Relaxed structures: P3121 AlAsO4(0001) on P3121 GaPO4(0001)

4 cells of AlAsO4(0001) on 4 of GaPO4(0001), with [11-20] along [2-1-10]; the film is strained by −2.3% and −2.3% in the plane and +1.4% along its normal. The learned potential PET-MAD placed the film on the substrate, for up to three pairs of terminations. DFT then relaxed up to 6 Å on each side of the interface, with the rest of the substrate held and the rest of the film rigid, and the same atoms of each slab alone.

The interface (20 Al, 20 As, 24 Ga, 176 O and 24 P atoms), relaxed in r2SCAN+rVV10:
264
Lattice="-4.8423 8.3872 0 -4.8423 -8.3872 0 0 0 53.76" pbc="T T F"
O -3.885 -2.095 6.83
O -1.464 2.099 6.83
O -6.316 2.332 7.084
O -3.895 6.525 7.084
O -4.115 -6.561 8.113
P -5.679 -6.438 8.129
O -1.693 -2.368 8.113
P -3.258 -2.245 8.129
Ga -7.645 3.088 8.099
Ga -5.223 7.281 8.099
O -6.507 -2.677 8.198
O -4.086 1.517 8.198
P -7.957 -2.513 8.289
P -5.536 1.681 8.289
O -3.637 -3.768 8.77
O -6.322 0.438 8.755
O -1.215 0.425 8.77
O -3.901 4.631 8.755
O -6.059 -5.518 9.315
O -3.638 -1.324 9.315
O -8.521 -1.362 9.391
O -6.099 2.831 9.391
Ga -5.096 -4.139 10.009
Ga -2.675 0.055 10.009
Ga -7.442 -0.014 10.1
Ga -5.021 4.179 10.1
O -6.072 -2.844 10.783
O -8.468 1.325 10.783
O -3.651 1.35 10.783
O -6.047 5.518 10.783
O -4.105 -4.752 11.487
O -1.684 -0.558 11.487
O -6.518 -0.537 11.581
O -4.097 3.657 11.581
P -3.514 -6.086 11.97
P -5.935 -1.893 11.97
P -1.093 -1.892 11.97
P -3.514 2.301 11.97
O -4.468 -1.696 12.363
O -6.889 2.497 12.363
O -2.047 2.497 12.363
O -4.468 6.691 12.363
O -4.245 -6.685 13.176
O -6.666 -2.492 13.176
O -1.823 -2.492 13.176
O -4.245 1.702 13.176
Ga -3.517 -2.295 13.809
Ga -5.938 1.898 13.809
Ga -1.096 1.898 13.809
Ga -3.517 6.092 13.809
O -4.194 -3.86 14.441
O -6.615 0.333 14.441
O -1.773 0.333 14.441
O -4.194 4.527 14.441
O -5.982 -5.366 15.255
O -8.403 -1.172 15.255
O -3.561 -1.172 15.255
O -5.982 3.021 15.255
P -5.078 -4.194 15.647
P -7.499 0 15.647
P -2.657 0 15.647
P -5.078 4.194 15.647
O -5.982 -3.021 16.04
O -8.403 1.172 16.04
O -3.561 1.172 16.04
O -5.982 5.366 16.04
O -4.194 -4.527 16.853
O -6.615 -0.333 16.853
O -1.773 -0.333 16.853
O -4.194 3.86 16.853
Ga -3.517 -6.092 17.486
Ga -5.938 -1.898 17.486
Ga -1.096 -1.898 17.486
Ga -3.517 2.295 17.486
O -4.245 -1.702 18.119
O -6.666 2.492 18.119
O -1.823 2.492 18.119
O -4.245 6.685 18.119
O -4.468 -6.691 18.932
O -6.889 -2.497 18.932
O -2.047 -2.497 18.932
O -4.468 1.696 18.932
P -3.514 -2.301 19.324
P -5.935 1.893 19.324
P -1.093 1.892 19.324
P -3.514 6.086 19.324
O -4.077 -3.67 19.717
O -6.498 0.524 19.717
O -1.656 0.524 19.717
O -4.077 4.718 19.717
O -6.089 -5.562 20.53
O -8.51 -1.369 20.53
O -3.668 -1.369 20.53
O -6.089 2.825 20.53
Ga -5.072 -4.194 21.163
Ga -7.493 0 21.163
Ga -2.65 0 21.163
Ga -5.072 4.194 21.163
O -6.089 -2.825 21.796
O -8.51 1.369 21.796
O -3.668 1.369 21.796
O -6.089 5.562 21.796
O -4.077 -4.718 22.609
O -6.499 -0.524 22.609
O -1.656 -0.524 22.609
O -4.077 3.67 22.609
P -5.937 -1.895 23.008
P -8.355 2.3 23.008
P -3.516 2.298 23.008
P -5.934 6.493 23.008
O -4.467 -1.704 23.404
O -6.886 2.506 23.402
O -2.046 2.49 23.404
O -4.464 6.699 23.402
O -4.245 -6.689 24.214
O -6.672 -2.492 24.215
O -1.824 -2.495 24.214
O -4.251 1.702 24.215
Ga -3.519 -2.308 24.843
Ga -1.098 1.886 24.843
Ga -8.359 -2.267 24.853
Ga -5.938 1.927 24.853
O -4.145 -3.865 25.524
O -1.724 0.328 25.524
O -6.657 0.399 25.505
O -4.236 4.593 25.505
O -5.947 -5.396 26.285
O -8.344 -1.204 26.33
O -3.525 -1.202 26.285
O -5.923 2.989 26.33
P -5.036 -4.236 26.716
P -7.472 -0.005 26.736
P -2.615 -0.042 26.717
P -5.051 4.188 26.736
O -5.938 -3.07 27.116
O -3.517 1.125 27.116
O -8.409 1.103 27.213
O -5.988 5.296 27.213
O -4.147 -4.694 27.887
O -1.726 -0.501 27.887
O -6.499 -0.408 27.865
O -4.078 3.786 27.865
Al -4.17 -6.329 28.548
Ga -6.549 -2.115 28.545
Al -1.749 -2.135 28.548
Ga -4.128 2.079 28.545
O -5.852 -6.357 29.062
O -3.431 -2.164 29.062
O -8.303 -2.053 29.071
O -5.882 2.141 29.071
O -8.24 1.47 30.016
O -5.818 5.664 30.016
O -5.811 -2.813 30.066
O -3.39 1.381 30.066
As -4.181 -2.682 30.464
As -6.621 1.546 30.452
As -1.759 1.511 30.464
As -4.2 5.74 30.452
O -6.051 0.045 30.931
O -3.63 4.238 30.931
O -3.608 -4.165 30.977
O -1.187 0.029 30.977
O -3.967 -1.603 31.733
O -1.546 2.59 31.733
O -6.394 2.565 31.771
O -3.973 6.758 31.771
Al -5.027 -0.343 32.318
Al -2.606 3.851 32.318
Al -7.428 3.844 32.356
Al -5.006 8.037 32.356
O -6.434 -3.242 32.901
O -8.848 0.969 32.902
O -4.013 0.951 32.901
O -6.427 5.163 32.902
O -5.985 -0.749 33.733
O -3.564 3.445 33.733
O -3.554 -4.929 33.766
O -1.133 -0.736 33.766
As -4.171 -6.411 34.235
As -6.594 -2.227 34.227
As -1.75 -2.217 34.235
As -4.173 1.967 34.227
O -5.761 -6.196 34.707
O -8.182 -2.003 34.707
O -3.34 -2.003 34.707
O -5.761 2.191 34.707
O -5.793 -2.874 35.556
O -8.215 1.32 35.556
O -3.372 1.32 35.556
O -5.793 5.513 35.556
Al -4.158 -2.656 36.114
Al -6.579 1.538 36.114
Al -1.737 1.538 36.114
Al -4.158 5.731 36.114
O -3.529 -4.181 36.673
O -5.95 0.013 36.673
O -1.108 0.013 36.673
O -3.529 4.207 36.673
O -4.001 -1.62 37.521
O -6.422 2.573 37.521
O -1.579 2.573 37.521
O -4.001 6.767 37.521
As -4.988 -0.352 38.008
As -7.409 3.842 38.008
As -2.567 3.842 38.008
As -4.988 8.035 38.008
O -6.423 -3.276 38.494
O -8.844 0.917 38.494
O -4.001 0.917 38.494
O -6.422 5.111 38.494
O -3.529 -4.91 39.343
O -5.95 -0.716 39.343
O -1.108 -0.716 39.343
O -3.529 3.478 39.343
Al -4.158 -6.435 39.901
Al -6.58 -2.241 39.901
Al -1.737 -2.241 39.901
Al -4.158 1.953 39.901
O -5.793 -6.216 40.46
O -8.215 -2.023 40.46
O -3.372 -2.023 40.46
O -5.793 2.171 40.46
O -5.762 -2.894 41.308
O -8.183 1.299 41.308
O -3.34 1.299 41.308
O -5.762 5.493 41.308
As -4.169 -2.674 41.795
As -6.59 1.52 41.795
As -1.748 1.52 41.795
As -4.169 5.713 41.795
O -3.594 -4.172 42.264
O -5.905 0.083 42.311
O -1.066 0.084 42.322
O -3.596 4.217 42.263
O -3.964 -1.698 43.131
O -6.538 2.537 43.142
O -1.694 2.533 43.142
O -3.962 6.683 43.133
Al -4.93 -0.4 43.681
Al -4.929 7.981 43.685
Al -2.791 -4.607 43.773
Al -2.79 3.778 43.771
O -6.842 -3.263 44.492
O -1.992 -3.267 44.49
O -8.608 0.671 44.501
O -3.76 0.675 44.491
O -4.056 -5.071 44.928
O -4.059 3.314 44.922
O -5.989 -0.808 45.004
O -1.154 -0.811 45.004
As -4.488 -6.508 45.63
As -4.491 1.878 45.627
O -6.137 1.685 45.794
O -1.291 1.688 45.793
As -6.481 -2.358 45.88
As -1.652 -2.363 45.881
Al -7.275 0.242 45.891
Al -2.439 0.242 45.89
O -7.721 -1.375 46.532
O -2.9 -1.376 46.519
O -5.417 -3.048 46.861
O -8.414 1.289 46.895
O -3.571 1.297 46.892
O -5.445 5.329 46.87

The strained slab of P3121 AlAsO4(0001) alone (20 Al, 20 As and 80 O atoms), relaxed in r2SCAN+rVV10:
120
Lattice="-4.8423 8.3872 0 -4.8423 -8.3872 0 0 0 32" pbc="T T F"
O -5.736 -6.453 7.107
O -3.315 -2.259 7.107
O -7.352 1.93 7.174
O -4.931 6.123 7.174
O -5.986 -3.127 7.684
O -3.565 1.066 7.684
Al -4.186 -6.072 7.779
Al -1.764 -1.879 7.78
As -4.487 -2.87 8.203
As -2.066 1.323 8.203
O -3.832 -4.502 8.674
O -1.411 -0.309 8.674
As -6.984 1.154 8.654
As -4.562 5.347 8.654
O -6.031 -0.186 8.835
O -3.61 4.007 8.835
O -8.714 0.874 8.875
O -6.292 5.067 8.874
O -4.105 -1.979 9.617
O -1.684 2.215 9.617
O -6.461 2.33 9.724
O -4.04 6.523 9.725
Al -7.379 3.806 10.109
Al -4.958 8 10.109
Al -4.98 -0.567 10.255
Al -2.559 3.627 10.255
O -6.479 -3.425 10.904
O -4.058 0.769 10.904
O -3.754 -5.184 11.309
O -1.332 -0.99 11.309
O -8.901 0.492 11.287
O -6.48 4.685 11.287
O -6.003 -0.906 11.616
O -3.582 3.288 11.617
As -4.188 -6.524 12.204
As -6.62 -2.344 12.2
As -1.767 -2.331 12.204
As -4.199 1.85 12.2
O -5.752 -6.186 12.717
O -8.174 -1.992 12.717
O -3.331 -1.992 12.717
O -5.752 2.202 12.717
O -5.785 -2.863 13.566
O -8.206 1.331 13.566
O -3.364 1.331 13.566
O -5.785 5.524 13.566
Al -4.149 -2.645 14.124
Al -6.571 1.548 14.124
Al -1.728 1.548 14.124
Al -4.149 5.742 14.124
O -3.521 -4.17 14.684
O -5.942 0.024 14.684
O -1.099 0.024 14.684
O -3.521 4.217 14.684
O -3.992 -1.61 15.531
O -6.413 2.584 15.531
O -1.571 2.584 15.531
O -3.992 6.777 15.531
As -4.979 -0.341 16.018
As -7.4 3.852 16.018
As -2.558 3.852 16.018
As -4.979 8.046 16.018
O -6.414 -3.266 16.504
O -8.835 0.928 16.504
O -3.993 0.928 16.504
O -6.414 5.122 16.504
O -3.52 -4.899 17.353
O -5.941 -0.705 17.353
O -1.099 -0.705 17.353
O -3.52 3.488 17.353
Al -4.149 -6.424 17.911
Al -6.571 -2.23 17.911
Al -1.728 -2.23 17.911
Al -4.149 1.963 17.911
O -5.785 -6.206 18.47
O -8.206 -2.012 18.47
O -3.364 -2.012 18.47
O -5.785 2.181 18.47
O -5.753 -2.884 19.319
O -8.174 1.31 19.319
O -3.332 1.31 19.319
O -5.753 5.503 19.319
As -4.16 -2.663 19.805
As -6.582 1.53 19.805
As -1.739 1.53 19.805
As -4.16 5.724 19.805
O -3.585 -4.161 20.274
O -5.896 0.094 20.322
O -1.058 0.095 20.332
O -3.587 4.227 20.273
O -3.955 -1.688 21.141
O -3.953 6.694 21.144
O -6.53 2.548 21.152
O -1.686 2.543 21.152
Al -4.921 -0.39 21.691
Al -4.92 7.991 21.695
Al -2.782 -4.596 21.783
Al -2.781 3.789 21.781
O -6.833 -3.252 22.502
O -1.983 -3.256 22.5
O -8.599 0.682 22.511
O -3.751 0.686 22.502
O -4.047 -5.061 22.938
O -4.05 3.324 22.932
O -5.98 -0.797 23.015
O -1.145 -0.801 23.014
As -4.479 -6.498 23.641
As -4.482 1.889 23.637
O -6.128 1.695 23.804
O -1.282 1.698 23.803
As -1.643 -2.352 23.891
As -6.472 -2.347 23.891
Al -7.267 0.253 23.902
Al -2.43 0.252 23.9
O -7.712 -1.364 24.542
O -2.891 -1.365 24.529
O -5.408 -3.038 24.871
O -8.405 1.3 24.905
O -3.562 1.307 24.902
O -5.436 5.34 24.88
